Relaxed crystal structures

Sr3InRhO6 (R-3c), relaxed in r2SCAN:
{"group": "R-3c", "cell": {"a": 9.632, "c": 11.426}, "sites": [["Sr", "18e", 0.3692, 0, 0.25], ["In", "6a", 0, 0, 0.25], ["Rh", "6b", 0, 0, 0], ["O", "36f", 0.0206, 0.1748, 0.385]]}

Sr3ScRhO6 (R-3c), relaxed in LDA:
{"group": "R-3c", "cell": {"a": 9.492, "c": 10.858}, "sites": [["Sr", "18e", 0.3693, 0, 0.25], ["Sc", "6a", 0, 0, 0.25], ["Rh", "6b", 0, 0, 0], ["O", "36f", 0.0206, 0.1741, 0.3815]]}

Sr3LaRhO6 (R-3c), relaxed in r2SCAN:
{"group": "R-3c", "cell": {"a": 9.831, "c": 11.694}, "sites": [["Sr", "18e", 0.3714, 0, 0.25], ["La", "6a", 0, 0, 0.25], ["Rh", "6b", 0, 0, 0], ["O", "36f", 0.0263, 0.1852, 0.395]]}

Sr3YGaO6 (R-3c), relaxed in r2SCAN:
{"group": "R-3c", "cell": {"a": 9.788, "c": 11.285}, "sites": [["Sr", "18e", 0.3662, 0, 0.25], ["Y", "6a", 0, 0, 0.25], ["Ga", "6b", 0, 0, 0], ["O", "36f", 0.0214, 0.1753, 0.3905]]}

Sr3YCoO6 (R-3c), relaxed in r2SCAN:
{"group": "R-3c", "cell": {"a": 9.688, "c": 11.119}, "sites": [["Sr", "18e", 0.369, 0, 0.25], ["Y", "6a", 0, 0, 0.25], ["Co", "6b", 0, 0, 0], ["O", "36f", 0.0213, 0.1736, 0.3932]]}
